Relaxed structures from a DFT study of interstitial H in amorphous Ga-Zn oxide (Ga:Zn = 1:2)

They can include metastable forms and reference structures, such as a clean host or a free molecule. Learned potentials proposed many of the starting structures, and made any amorphous part.

A periodic cell (Ga24HO84Zn48, charge +1), relaxed in HSE06:
157
Lattice="12.5606 0 0 0 12.5606 0 0 0 12.5606" pbc="T T T"
O 4.474 5.899 0.288
Zn 7.959 7.287 0.261
Zn 11.902 1.968 0.394
O 11.931 3.853 0.442
Zn 1.333 4.153 0.441
Zn 3.877 10.107 0.37
Zn 5.255 0.242 0.471
O 2.002 10.791 0.458
Ga 5.988 4.894 0.744
O 0.137 0.34 0.957
O 9.499 8.18 1.005
Ga 8.098 11.691 0.968
O 3.579 1.035 1.136
Zn 0.944 9.338 1.259
O 6.876 0.433 1.428
Ga 11.331 11.748 1.441
Zn 2.88 6.499 1.459
O 3.81 8.223 1.497
O 11.62 9.935 1.647
Ga 3.601 2.799 1.727
O 6.92 6.218 1.665
O 7.315 10.226 1.74
Zn 2.125 12.365 1.676
O 9.621 12.227 1.846
O 5.47 3.53 1.852
Zn 5.693 7.796 1.952
O 1.729 3.218 2.132
Zn 11.209 4.472 2.155
O 4.266 10.842 2.178
Zn 10.37 7.283 2.376
H 0.155 2.648 2.52
O 11.78 2.647 2.84
Ga 5.909 10.53 2.875
Zn 8.275 9.134 2.987
O 9.411 4.572 3.095
O 2.265 5.922 3.147
O 11.684 6.166 3.147
O 1.218 8.832 3.076
Zn 3.116 9.361 3.054
Zn 6.911 0.833 3.294
Zn 7.888 5.843 3.349
Zn 12.027 9.75 3.539
O 6.089 8.793 3.582
O 11.776 11.769 3.585
O 2.24 12.307 3.619
O 3.781 3.26 3.662
Ga 5.569 3.648 3.741
Ga 2.203 4.191 3.656
O 8.913 7.481 3.721
Zn 0.847 7.066 3.893
Zn 9.779 11.999 3.882
Zn 9.512 2.913 4.015
O 8.825 1.179 4.244
O 6.061 11.798 4.196
O 6.435 5.108 4.446
O 8.756 10.443 4.377
O 6.188 2.124 4.524
Zn 3.941 11.811 4.522
Ga 0.727 12.168 4.594
Zn 12.275 2.648 4.737
Zn 10.479 5.536 4.686
O 3.588 9.857 4.853
O 1.269 3.732 5.129
O 11.326 8.991 5.084
O 10.777 3.663 5.363
Zn 9.449 8.477 5.441
Zn 5.124 8.762 5.354
O 0.413 1.099 5.637
Zn 7.322 10.957 5.6
O 4.492 6.976 5.687
O 1.042 6.979 5.806
Zn 7.937 1.374 5.91
O 0.975 10.823 5.904
Ga 5.92 5.951 6.045
Zn 5.086 1.719 6.183
O 10.012 6.641 6.156
Zn 0.841 5.143 6.252
O 4.224 12.509 6.337
Zn 2.425 9.714 6.383
Ga 11.957 10.035 6.421
Zn 2.82 6.973 6.626
Zn 1.974 1.711 6.673
O 5.894 10.044 6.724
O 11.01 11.612 6.692
O 7.191 7.045 6.846
O 3.555 2.617 6.931
O 8.797 9.49 7.013
O 8.136 12.283 6.959
O 8.664 4.312 7.127
O 6.764 2.05 7.211
Zn 11.829 0.695 7.322
Zn 10.576 3.813 7.319
O 5.509 4.601 7.262
Ga 8.689 6.142 7.523
Zn 11.449 7.107 7.456
Ga 9.43 11.127 7.509
Ga 4.961 11.416 7.609
O 12.142 5.186 7.745
O 3.021 8.576 7.708
O 2.437 5.216 7.762
Zn 7.15 8.914 7.832
O 11.969 8.964 7.914
Ga 7.085 3.778 7.969
Ga 3.873 4.046 8.008
O 0.998 0.987 8.234
O 10.791 2.099 8.193
O 9.922 6.78 8.723
Zn 7.425 0.91 8.777
O 6.133 12.036 8.945
Ga 0.991 5.271 8.991
O 3.647 11.411 9.034
O 7.412 5.441 9.092
O 10.162 11.02 9.219
Zn 1.875 12.101 9.181
Zn 3.069 7.908 9.458
Ga 11.544 9.783 9.501
O 7.279 2.874 9.59
Zn 6.291 6.861 9.625
O 6.709 8.709 9.655
Zn 0.662 2.076 9.831
O 4.07 3.708 9.785
O 1.334 6.895 9.778
Ga 10.131 2.016 9.92
O 0.513 10.775 10.018
O 8.899 0.7 10.115
O 0.67 3.949 10.209
O 4.454 6.64 10.248
Ga 4.884 12.049 10.287
O 9.746 3.71 10.525
Ga 10.034 7.019 10.498
Zn 5.639 2.852 10.618
Ga 8.067 4.528 10.626
O 10.549 8.784 10.677
Ga 9.53 11.688 10.823
O 1.718 0.683 10.853
O 11.601 1.562 11.007
Zn 11.462 4.32 11.144
O 4.895 1.125 11.166
Zn 3.611 4.941 11.22
O 11.507 6.215 11.273
O 3.327 8.831 11.268
Zn 1.653 9.831 11.264
Zn 6.708 9.773 11.273
O 8.62 6.234 11.369
Ga 0.611 6.924 11.48
Zn 0.086 12.295 11.469
Zn 3.067 1.652 11.723
O 6.639 4.169 11.786
O 8.139 11.035 11.799
O 5.201 11.092 11.83
Ga 4.553 7.559 11.897
O 10.944 11.389 12.005
O 0.374 8.587 12.153
O 3.15 3.424 12.486
O 1.797 5.945 12.469
O 6.187 8.23 12.467
Zn 10.835 9.218 12.53

A periodic cell (Ga24HO84Zn48, charge -1), relaxed in r2SCAN:
157
Lattice="12.5606 0 0 0 12.5606 0 0 0 12.5606" pbc="T T T"
Zn 10.922 9.155 0
Zn 1.42 4.115 0.322
O 4.519 5.863 0.306
Zn 7.983 7.304 0.253
Zn 3.93 10.092 0.381
Zn 5.316 0.23 0.474
O 12.13 3.708 0.508
O 2.062 10.738 0.486
Ga 6.041 4.873 0.758
O 9.451 8.333 1.038
Ga 8.117 11.675 0.987
O 0.272 0.344 1.053
O 3.633 0.982 1.139
H 10.077 5.574 1.124
Zn 1.037 9.264 1.287
O 6.926 0.449 1.445
Ga 11.387 11.774 1.39
Zn 2.911 6.419 1.496
O 3.822 8.162 1.496
Zn 0.009 2.134 1.614
O 11.71 9.962 1.594
Ga 3.654 2.741 1.749
O 6.956 6.215 1.67
O 7.292 10.208 1.732
Zn 2.22 12.27 1.71
O 5.533 3.496 1.867
O 9.66 12.146 1.867
Zn 11.096 4.56 2.011
Zn 5.72 7.748 1.985
O 1.737 3.09 2.156
Zn 10.214 6.924 2.17
O 4.29 10.791 2.214
Zn 8.558 9.149 2.736
O 11.311 2.739 2.946
Ga 5.938 10.434 2.936
O 1.251 8.767 3.109
Zn 3.158 9.286 3.086
O 2.24 5.835 3.155
O 11.683 6.145 3.233
Zn 6.917 0.763 3.336
O 9.181 4.526 3.472
Zn 7.799 5.877 3.457
Zn 12.025 9.69 3.482
O 8.915 7.466 3.637
O 5.981 8.713 3.636
O 11.815 11.741 3.58
Zn 9.487 2.725 3.68
O 3.804 3.197 3.654
Ga 2.201 4.105 3.689
O 2.287 12.328 3.652
Ga 5.596 3.623 3.758
Zn 0.772 6.991 3.905
Zn 9.842 11.925 3.902
O 6.107 11.732 4.228
O 8.836 1.062 4.254
O 8.792 10.357 4.3
O 6.214 2.094 4.538
O 6.284 5.163 4.462
Zn 3.971 11.784 4.542
Zn 12.226 2.696 4.621
Ga 0.749 12.167 4.601
Zn 10.392 5.554 4.695
O 3.557 9.854 4.883
O 11.347 9.016 5.067
O 1.377 3.605 5.221
Zn 9.445 8.506 5.335
Zn 5.063 8.723 5.42
O 0.332 1.133 5.553
O 11.254 4.033 5.6
Zn 7.384 10.868 5.609
O 0.916 6.848 5.836
O 4.377 6.96 5.751
Zn 8.01 1.379 5.927
O 0.997 10.864 5.954
Zn 0.394 5.029 6.122
Ga 5.826 5.959 6.094
Zn 5.115 1.709 6.212
O 9.962 6.732 6.16
O 4.307 12.493 6.322
Zn 2.419 9.72 6.435
Ga 11.963 10.055 6.411
Zn 1.89 1.955 6.517
Zn 2.672 6.876 6.663
O 5.883 10.006 6.742
O 11.002 11.623 6.697
O 7.122 7.059 6.866
O 8.741 9.532 6.938
O 3.587 2.562 7.005
O 8.13 12.265 6.965
O 8.665 4.363 7.108
O 6.81 2.056 7.205
Zn 11.824 0.751 7.262
O 5.512 4.577 7.293
Zn 10.561 3.878 7.394
Zn 11.448 7.113 7.443
Ga 8.673 6.2 7.507
Ga 9.435 11.125 7.539
Ga 4.982 11.403 7.616
O 2.975 8.528 7.707
O 2.487 5.21 7.822
Zn 7.154 8.904 7.847
O 12.11 5.237 7.923
O 11.957 8.965 7.889
O 10.555 2.036 7.981
Ga 7.112 3.79 7.973
O 1.019 1.058 8.134
Ga 3.88 4.023 8.056
O 9.879 6.88 8.721
Zn 7.446 0.899 8.762
Ga 1.044 5.308 9.012
O 3.641 11.432 9.028
O 6.156 12.019 8.96
O 7.412 5.449 9.11
Zn 1.829 12.12 9.13
O 10.148 10.947 9.25
Zn 3.083 7.951 9.484
Ga 11.6 9.765 9.507
O 7.32 2.867 9.587
Zn 0.81 2.169 9.717
Zn 6.308 6.872 9.665
O 6.721 8.724 9.673
Ga 10.13 2.03 9.79
O 4.121 3.692 9.839
O 1.357 6.963 9.778
O 0.57 10.745 9.945
O 8.912 0.702 10.104
O 0.906 3.984 10.283
O 4.466 6.657 10.274
Ga 4.885 12.047 10.289
O 9.806 3.753 10.414
Ga 10.139 6.935 10.499
Zn 5.698 2.854 10.64
Ga 8.129 4.544 10.626
O 11.695 1.725 10.703
O 10.681 8.715 10.72
O 1.766 0.706 10.813
Ga 9.582 11.721 10.837
O 4.944 1.124 11.179
Zn 11.568 4.052 11.247
Zn 3.608 4.96 11.219
O 11.592 6.042 11.214
O 3.346 8.862 11.289
Zn 6.747 9.773 11.296
Zn 1.633 9.885 11.279
O 8.655 6.262 11.366
Zn 0.023 0.161 11.543
Ga 0.638 6.875 11.475
Zn 3.105 1.652 11.712
O 6.719 4.145 11.808
O 8.199 11.023 11.814
O 5.245 11.095 11.84
Ga 4.541 7.558 11.944
O 11.042 11.548 11.981
O 0.426 8.53 12.195
O 1.913 5.931 12.418
O 3.239 3.397 12.531
O 6.199 8.232 12.479

A periodic cell (Ga24HO84Zn48, charge -1), relaxed in HSE06:
157
Lattice="12.5606 0 0 0 12.5606 0 0 0 12.5606" pbc="T T T"
Zn 10.922 9.117 0.011
O 4.528 5.867 0.29
Zn 7.981 7.292 0.256
Zn 1.424 4.119 0.358
Zn 3.926 10.085 0.37
Zn 5.32 0.23 0.46
O 12.135 3.708 0.515
O 2.06 10.737 0.486
Ga 6.038 4.869 0.756
O 9.445 8.324 1.046
Ga 8.114 11.683 0.983
O 0.258 0.346 1.064
O 3.637 0.982 1.138
H 10.04 5.562 1.131
Zn 1.022 9.281 1.284
O 6.924 0.453 1.439
Ga 11.376 11.769 1.362
Zn 2.922 6.424 1.479
O 3.821 8.16 1.495
Zn 0.002 2.136 1.629
O 11.698 9.968 1.59
Ga 3.655 2.736 1.749
O 6.944 6.212 1.667
O 7.294 10.221 1.732
Zn 2.23 12.267 1.717
O 5.527 3.503 1.87
O 9.661 12.154 1.85
Zn 11.107 4.565 2.008
Zn 5.714 7.752 1.974
O 1.738 3.074 2.164
Zn 10.192 6.916 2.19
O 4.292 10.787 2.201
Zn 8.551 9.152 2.74
Ga 5.935 10.439 2.926
O 11.312 2.743 2.958
O 2.234 5.811 3.12
O 1.251 8.77 3.099
Zn 3.161 9.289 3.08
O 11.677 6.141 3.23
Zn 6.909 0.761 3.334
O 9.163 4.527 3.486
Zn 7.783 5.872 3.455
Zn 12.046 9.708 3.489
Zn 9.484 2.723 3.642
O 3.805 3.2 3.643
O 8.896 7.466 3.644
O 5.978 8.722 3.621
O 11.816 11.738 3.591
Ga 2.204 4.096 3.686
O 2.28 12.315 3.66
Ga 5.592 3.621 3.757
Zn 0.783 6.981 3.877
Zn 9.839 11.933 3.881
O 8.825 1.069 4.241
O 6.102 11.729 4.219
O 8.791 10.367 4.292
O 6.204 2.096 4.532
O 6.274 5.153 4.471
Zn 12.231 2.706 4.635
Zn 3.971 11.779 4.552
Ga 0.745 12.166 4.609
Zn 10.384 5.547 4.697
O 3.558 9.85 4.879
O 11.341 9.03 5.065
O 1.384 3.608 5.218
Zn 9.45 8.507 5.332
Zn 5.068 8.726 5.41
O 0.336 1.133 5.553
O 11.267 4.047 5.608
Zn 7.389 10.872 5.606
O 0.958 6.838 5.796
O 4.398 6.961 5.752
Zn 8.011 1.373 5.922
O 0.986 10.854 5.949
Zn 0.403 5.043 6.117
Ga 5.831 5.949 6.103
Zn 5.12 1.718 6.221
O 9.951 6.731 6.166
O 4.318 12.498 6.324
Zn 2.409 9.703 6.416
Ga 11.954 10.055 6.415
Zn 1.895 1.958 6.525
Zn 2.692 6.866 6.659
O 5.879 10.015 6.741
O 11.009 11.62 6.731
O 7.114 7.046 6.893
O 8.737 9.542 6.931
O 3.591 2.573 7.013
O 8.141 12.265 6.961
O 8.668 4.365 7.124
O 6.822 2.064 7.201
Zn 11.834 0.755 7.267
O 5.519 4.577 7.308
Zn 10.568 3.886 7.393
Ga 8.669 6.196 7.513
Zn 11.419 7.117 7.464
Ga 9.436 11.123 7.545
Ga 4.986 11.412 7.615
O 2.965 8.523 7.701
O 2.499 5.211 7.831
Zn 7.151 8.913 7.84
O 12.121 5.261 7.916
O 11.941 8.966 7.889
O 10.583 2.053 7.997
Ga 7.118 3.789 7.985
O 1.029 1.057 8.135
Ga 3.887 4.024 8.067
O 9.864 6.868 8.733
Zn 7.447 0.903 8.761
Ga 1.049 5.317 9.004
O 3.647 11.446 9.022
O 6.154 12.027 8.956
O 7.412 5.434 9.128
Zn 1.822 12.115 9.149
O 10.131 10.922 9.258
Zn 3.082 7.944 9.478
Ga 11.596 9.76 9.508
O 7.317 2.856 9.588
Zn 6.313 6.873 9.65
Zn 0.811 2.17 9.713
O 6.733 8.724 9.668
Ga 10.131 2.041 9.793
O 4.126 3.698 9.847
O 1.358 6.96 9.786
O 0.578 10.715 9.934
O 8.933 0.698 10.086
O 0.907 3.991 10.259
O 4.473 6.663 10.264
Ga 4.887 12.05 10.282
O 9.798 3.749 10.431
Ga 10.141 6.925 10.505
Zn 5.702 2.857 10.647
Ga 8.13 4.542 10.639
O 11.695 1.762 10.711
O 10.693 8.701 10.723
O 1.76 0.718 10.819
Ga 9.581 11.721 10.833
O 4.942 1.121 11.172
Zn 11.579 4.041 11.246
Zn 3.594 4.962 11.221
O 11.593 6.035 11.216
O 3.345 8.852 11.291
Zn 6.749 9.777 11.29
Zn 1.62 9.866 11.29
O 8.659 6.257 11.371
Ga 0.639 6.861 11.475
Zn 0.015 0.213 11.568
Zn 3.114 1.652 11.714
O 6.734 4.132 11.824
O 8.2 11.038 11.813
O 5.24 11.095 11.826
Ga 4.552 7.556 11.926
O 11.044 11.576 11.967
O 0.424 8.506 12.208
O 1.916 5.92 12.41
O 3.234 3.395 12.543
O 6.199 8.232 12.473

A periodic cell (Ga24HO84Zn48, charge -1), relaxed in r2SCAN:
157
Lattice="12.5606 0 0 0 12.5606 0 0 0 12.5606" pbc="T T T"
O 4.499 5.887 0.201
Zn 7.965 7.316 0.24
Zn 3.901 9.989 0.339
Zn 5.207 0.145 0.43
Zn 1.294 4.171 0.491
O 2.043 10.701 0.453
O 11.976 3.78 0.574
Ga 6.014 4.903 0.696
O 9.585 8.058 0.907
O 0.245 0.33 1.04
Ga 8.163 11.566 0.981
O 3.566 0.979 1.096
Zn 1.02 9.251 1.284
O 6.806 0.189 1.39
Ga 11.363 11.747 1.412
Zn 2.928 6.445 1.461
Zn 12.446 2.097 1.64
O 6.901 6.254 1.645
O 3.813 8.159 1.624
O 11.676 9.921 1.57
Ga 3.556 2.728 1.714
Zn 2.183 12.248 1.669
O 5.465 3.544 1.805
O 7.367 10.097 1.755
O 9.643 12.124 1.922
Zn 5.736 7.88 1.951
O 4.277 10.821 2.102
O 1.607 3.004 2.171
Zn 11.055 4.458 2.194
Zn 10.3 7.276 2.412
Ga 5.946 10.672 2.799
O 11.107 2.593 2.883
O 2.095 5.725 3.015
Zn 7.163 1.031 3.127
O 1.232 8.763 3.11
Zn 3.148 9.328 3.092
O 9.275 4.566 3.21
O 11.598 6.151 3.16
Zn 9.117 2.469 3.302
Zn 7.843 5.86 3.347
Zn 8.159 9.23 3.279
Zn 12.017 9.704 3.471
O 11.852 11.708 3.546
O 3.728 3.228 3.561
O 6.067 8.904 3.609
O 2.309 12.307 3.613
Ga 5.473 3.767 3.659
Ga 2.059 4.023 3.694
Zn 0.772 6.963 3.847
O 8.849 7.53 3.757
Zn 9.886 12.089 4.032
O 6.076 11.976 4.099
O 6.334 5.182 4.422
O 8.723 10.615 4.511
Zn 4.003 11.864 4.502
O 5.973 2.254 4.625
Ga 0.778 12.156 4.571
Zn 11.587 2.305 4.73
Zn 10.306 5.407 4.697
O 9.865 1.266 4.939
O 3.607 9.91 4.854
O 11.313 8.973 5.027
H 6.797 2.441 5.108
O 1.519 3.624 5.345
Zn 5.116 8.77 5.356
O 0.352 1.11 5.523
Zn 9.486 8.412 5.485
O 11.3 4.002 5.583
Zn 7.234 11.256 5.595
O 4.424 6.992 5.681
O 0.939 6.804 5.763
O 0.999 10.811 5.895
Zn 0.399 4.982 6.057
Ga 5.835 5.947 6.068
O 9.983 6.607 6.171
O 4.318 12.461 6.324
Zn 5.127 1.651 6.418
Zn 2.448 9.716 6.383
Ga 11.988 9.979 6.379
Zn 8.835 1.437 6.501
Zn 1.862 2.022 6.484
Zn 2.697 6.86 6.584
O 5.932 10.061 6.689
O 11.028 11.526 6.725
O 7.115 7.013 6.908
O 7.004 2.03 7.016
O 8.693 4.311 7.095
O 8.892 9.331 7.091
O 8.173 12.21 7.129
Zn 11.819 0.677 7.202
O 3.574 2.461 7.197
O 5.509 4.52 7.232
Zn 10.606 3.889 7.398
Ga 8.672 6.138 7.533
Zn 11.448 7.041 7.475
Ga 9.461 10.993 7.546
O 2.995 8.511 7.645
Ga 4.917 11.34 7.622
O 2.541 5.256 7.829
Zn 7.16 8.932 7.788
O 10.389 1.956 7.892
Ga 7.116 3.72 7.918
O 12.137 5.178 7.896
O 11.98 8.883 7.855
O 0.954 1.056 8.111
Ga 3.881 4.022 8.083
O 9.9 6.759 8.746
Zn 7.397 0.836 8.774
O 6.067 12.017 8.948
Ga 1.07 5.29 8.979
O 3.561 11.379 9.002
O 7.395 5.375 9.076
Zn 1.752 12.101 9.099
O 10.196 10.923 9.26
Zn 3.035 7.922 9.422
O 7.219 2.761 9.516
Zn 6.277 6.847 9.464
Ga 11.613 9.704 9.466
O 6.667 8.707 9.602
Zn 0.812 2.178 9.674
Ga 10.063 1.997 9.767
O 1.309 6.954 9.754
O 4.094 3.724 9.876
O 0.588 10.663 9.887
O 8.886 0.657 10.128
O 4.46 6.638 10.115
O 0.915 3.981 10.258
Ga 4.785 12.033 10.265
O 9.755 3.728 10.356
Ga 10.125 6.888 10.528
Zn 5.647 2.827 10.637
Ga 8.099 4.535 10.615
O 11.661 1.799 10.658
O 10.697 8.662 10.681
O 1.702 0.695 10.783
Ga 9.587 11.672 10.831
O 4.847 1.104 11.154
Zn 11.55 3.992 11.233
Zn 3.447 4.929 11.235
Zn 6.723 9.774 11.213
O 11.565 5.987 11.254
O 3.323 8.77 11.29
Zn 1.616 9.848 11.259
O 8.632 6.208 11.374
Ga 0.61 6.838 11.459
Zn 12.531 0.222 11.559
Zn 3.023 1.662 11.699
O 6.711 4.099 11.789
Ga 4.621 7.503 11.759
O 8.228 10.916 11.799
O 5.184 11.03 11.762
O 11.034 11.586 11.987
O 0.428 8.49 12.191
O 1.887 5.897 12.399
O 6.186 8.242 12.434
O 3.092 3.398 12.55
Zn 10.958 9.062 12.533

A periodic cell (Ga24HO84Zn48, charge -1), relaxed in HSE06:
157
Lattice="12.5606 0 0 0 12.5606 0 0 0 12.5606" pbc="T T T"
O 3.091 3.396 0
O 4.51 5.884 0.195
Zn 7.968 7.304 0.238
Zn 3.893 9.992 0.323
Zn 5.203 0.139 0.414
Zn 1.301 4.179 0.517
O 2.037 10.704 0.451
O 11.984 3.784 0.577
Ga 6.019 4.901 0.699
O 9.6 8.018 0.901
O 0.228 0.334 1.049
Ga 8.162 11.549 0.981
O 3.567 0.98 1.094
Zn 1.006 9.265 1.276
O 6.788 0.146 1.395
Ga 11.354 11.738 1.393
Zn 2.942 6.443 1.453
Zn 12.44 2.104 1.649
O 6.895 6.256 1.642
O 3.818 8.156 1.607
O 11.668 9.921 1.57
Ga 3.559 2.723 1.712
Zn 2.182 12.253 1.673
O 5.473 3.546 1.807
O 7.373 10.085 1.759
Zn 5.743 7.899 1.935
O 9.641 12.119 1.907
O 4.281 10.815 2.085
O 1.611 2.99 2.178
Zn 11.055 4.466 2.191
Zn 10.275 7.276 2.444
Ga 5.949 10.69 2.78
O 11.103 2.608 2.885
O 2.092 5.702 2.985
Zn 7.156 1.039 3.104
O 1.241 8.762 3.096
Zn 3.158 9.338 3.075
O 9.275 4.595 3.204
O 11.6 6.152 3.156
Zn 9.111 2.491 3.282
Zn 7.829 5.867 3.35
Zn 8.137 9.248 3.316
O 3.736 3.238 3.545
Zn 12.054 9.722 3.48
O 11.857 11.71 3.548
O 6.056 8.92 3.6
O 2.303 12.299 3.618
Ga 5.479 3.764 3.657
Ga 2.067 4.014 3.691
Zn 0.787 6.953 3.822
O 8.831 7.542 3.771
Zn 9.89 12.098 4.019
O 6.061 11.971 4.096
O 6.326 5.18 4.426
O 8.712 10.645 4.512
Zn 4.003 11.859 4.511
O 5.959 2.264 4.638
Ga 0.774 12.161 4.577
Zn 11.573 2.305 4.732
Zn 10.321 5.407 4.696
O 3.6 9.905 4.848
O 9.863 1.269 4.939
O 11.306 8.99 5.022
H 6.787 2.434 5.112
O 1.529 3.622 5.338
Zn 5.112 8.777 5.348
O 0.349 1.111 5.522
Zn 9.498 8.401 5.497
O 11.311 4.006 5.585
Zn 7.225 11.269 5.597
O 0.974 6.788 5.729
O 4.444 6.993 5.689
O 0.983 10.802 5.885
Zn 0.414 4.983 6.057
Ga 5.841 5.939 6.075
O 9.978 6.598 6.179
O 4.322 12.468 6.328
Zn 5.124 1.663 6.424
Zn 2.433 9.701 6.362
Ga 11.975 9.982 6.382
Zn 8.84 1.437 6.502
Zn 1.863 2.029 6.49
Zn 2.712 6.849 6.584
O 5.921 10.07 6.693
O 11.032 11.524 6.757
O 7.115 7.001 6.923
O 7.01 2.036 7.016
O 8.694 4.311 7.108
O 8.884 9.343 7.082
O 8.179 12.214 7.135
Zn 11.823 0.681 7.204
O 3.576 2.471 7.207
O 5.515 4.521 7.244
Zn 10.61 3.895 7.391
Ga 8.667 6.131 7.541
Zn 11.43 7.039 7.495
O 2.977 8.506 7.639
Ga 9.458 10.995 7.552
Ga 4.916 11.352 7.623
O 2.55 5.251 7.837
Zn 7.155 8.936 7.779
O 10.396 1.967 7.901
Ga 7.12 3.716 7.926
O 12.149 5.19 7.888
O 11.963 8.885 7.853
O 0.958 1.058 8.11
Ga 3.89 4.023 8.095
Zn 7.401 0.835 8.774
O 9.89 6.747 8.754
O 6.061 12.027 8.944
Ga 1.074 5.292 8.975
O 3.564 11.395 8.997
O 7.394 5.364 9.087
Zn 1.745 12.101 9.114
O 10.177 10.902 9.268
Zn 3.041 7.909 9.414
O 7.218 2.753 9.516
Zn 6.283 6.847 9.466
Ga 11.607 9.703 9.466
O 6.681 8.704 9.595
Zn 0.807 2.174 9.677
Ga 10.06 2.003 9.771
O 1.315 6.944 9.76
O 4.106 3.728 9.883
O 0.588 10.646 9.882
O 8.899 0.654 10.122
O 4.468 6.645 10.12
O 0.912 3.982 10.24
Ga 4.785 12.038 10.257
O 9.748 3.72 10.372
Ga 10.128 6.884 10.532
Zn 5.657 2.829 10.644
Ga 8.102 4.535 10.623
O 11.656 1.812 10.657
O 10.708 8.651 10.68
O 1.696 0.705 10.79
Ga 9.585 11.671 10.832
O 4.847 1.101 11.15
Zn 11.553 3.99 11.236
Zn 3.451 4.926 11.243
O 11.569 5.986 11.249
Zn 6.721 9.773 11.204
O 3.321 8.767 11.287
Zn 1.604 9.833 11.265
O 8.636 6.205 11.369
Ga 0.615 6.826 11.457
Zn 12.52 0.256 11.577
Zn 3.031 1.662 11.701
O 5.178 11.03 11.744
O 6.726 4.093 11.802
Ga 4.617 7.504 11.761
O 8.227 10.922 11.799
O 11.03 11.603 11.98
O 0.429 8.469 12.197
O 1.89 5.893 12.399
O 6.186 8.238 12.423
Zn 10.966 9.021 12.542

A periodic cell (Ga24HO84Zn48, charge -1), relaxed in r2SCAN:
157
Lattice="12.5606 0 0 0 12.5606 0 0 0 12.5606" pbc="T T T"
Zn 10.807 9.248 0.008
O 4.463 5.768 0.319
Zn 7.89 7.253 0.293
Zn 3.904 10.131 0.356
Zn 5.307 0.233 0.488
O 12.273 3.689 0.494
O 2.034 10.733 0.521
Ga 5.987 4.785 0.778
O 9.388 8.274 1.037
Ga 8.123 11.612 1.011
O 0.23 0.315 1.052
O 3.603 0.944 1.146
O 10.011 5.151 1.076
Zn 0.96 9.26 1.274
H 9.251 4.659 1.417
Ga 11.357 11.766 1.442
O 6.912 0.376 1.452
Zn 2.818 6.267 1.504
Zn 0.022 2.107 1.638
O 3.825 7.99 1.567
O 11.645 9.942 1.637
O 6.962 6.071 1.712
Zn 2.148 12.283 1.727
Ga 3.536 2.713 1.769
O 7.361 10.128 1.767
O 5.444 3.407 1.86
O 9.633 12.151 1.897
Zn 10.241 6.939 2.072
Zn 5.696 7.572 2.119
Zn 11.697 4.572 2.157
O 4.311 10.688 2.197
O 1.691 2.899 2.314
Zn 8.422 8.923 2.888
Ga 5.967 10.392 2.91
O 11.252 2.807 2.963
O 1.233 8.778 3.091
Zn 3.148 9.237 3.052
O 2.125 5.72 3.167
O 11.696 6.221 3.153
Zn 6.964 0.77 3.322
Zn 7.992 5.362 3.4
Zn 9.322 3.085 3.528
Zn 12.005 9.711 3.52
O 8.963 7.133 3.637
O 11.782 11.747 3.609
O 3.776 3.19 3.709
O 6.122 8.675 3.652
O 2.26 12.288 3.665
Ga 5.565 3.582 3.751
Ga 2.14 4.001 3.762
Zn 0.84 7.03 3.91
Zn 9.773 11.976 3.912
O 8.858 1.197 4.187
O 6.123 11.701 4.197
O 8.808 10.279 4.337
O 6.295 5.131 4.411
O 6.164 2.045 4.532
Zn 3.967 11.755 4.519
Ga 0.721 12.189 4.629
Zn 12.083 2.717 4.685
Zn 10.364 5.858 4.67
O 3.573 9.817 4.851
O 11.379 9.031 5.123
O 1.269 3.609 5.307
Zn 5.111 8.736 5.406
O 11.138 4.24 5.482
Zn 9.469 8.636 5.453
O 0.255 1.155 5.566
Zn 7.372 10.906 5.62
O 4.382 6.978 5.671
Zn 7.979 1.473 5.834
O 0.954 6.9 5.82
Ga 5.839 5.979 6.014
O 1.019 10.883 5.986
Zn 0.352 5.115 6.105
Zn 5.072 1.707 6.193
O 9.942 6.876 6.238
O 4.28 12.482 6.296
Zn 2.45 9.712 6.421
Ga 11.992 10.081 6.469
Zn 1.823 1.994 6.553
Zn 2.717 6.896 6.654
O 5.87 10.03 6.743
O 11.013 11.645 6.734
O 7.088 7.115 6.832
O 8.152 12.342 6.907
O 3.552 2.567 6.99
O 8.704 9.605 7.025
O 8.627 4.437 7.078
O 6.792 2.086 7.168
O 5.493 4.6 7.212
Zn 11.787 0.79 7.315
Zn 10.522 3.945 7.313
Ga 8.61 6.261 7.526
Zn 11.419 7.144 7.567
Ga 9.424 11.202 7.563
Ga 4.958 11.424 7.607
O 2.99 8.536 7.732
O 2.527 5.27 7.823
Ga 7.071 3.823 7.92
O 12.122 5.257 7.921
Zn 7.103 8.937 7.88
O 10.575 2.158 8.023
Ga 3.882 4.035 8.015
O 11.937 9 7.955
O 0.99 1.089 8.155
Zn 7.47 0.927 8.693
O 9.842 6.841 8.765
O 6.153 12.059 8.925
Ga 1.073 5.325 9.003
O 3.637 11.442 9.032
O 7.336 5.493 9.08
Zn 1.837 12.168 9.134
O 10.135 11.031 9.269
O 7.332 2.917 9.533
Zn 3.052 7.942 9.52
Ga 11.555 9.828 9.556
Zn 6.251 6.902 9.732
O 6.691 8.741 9.704
Ga 10.143 2.092 9.844
Zn 0.734 2.172 9.783
O 4.233 3.678 9.77
O 1.282 6.996 9.773
O 0.524 10.818 9.998
O 8.886 0.759 10.095
O 1.185 3.968 10.223
Ga 4.909 12.035 10.28
O 4.419 6.674 10.352
Ga 10.037 7.014 10.537
Zn 5.735 2.763 10.605
O 9.701 3.741 10.593
Ga 8.021 4.557 10.587
O 11.67 1.575 10.683
O 10.567 8.785 10.724
O 1.751 0.687 10.833
Ga 9.536 11.781 10.854
O 4.944 1.1 11.191
Zn 3.774 4.884 11.178
O 11.491 6.136 11.293
O 8.542 6.286 11.339
Zn 1.612 9.915 11.29
O 3.3 8.863 11.354
Zn 6.724 9.733 11.359
Zn 0.004 0.042 11.52
Ga 0.574 6.939 11.479
Zn 3.098 1.59 11.744
O 6.657 4.109 11.799
O 8.169 11.023 11.817
O 5.243 11.087 11.833
Zn 10.898 4.385 11.916
O 10.969 11.489 12.026
Ga 4.45 7.533 12.077
Zn 1.363 4.081 12.216
O 0.341 8.609 12.154
O 1.791 5.984 12.449
O 3.169 3.361 12.523
O 6.144 8.189 12.532
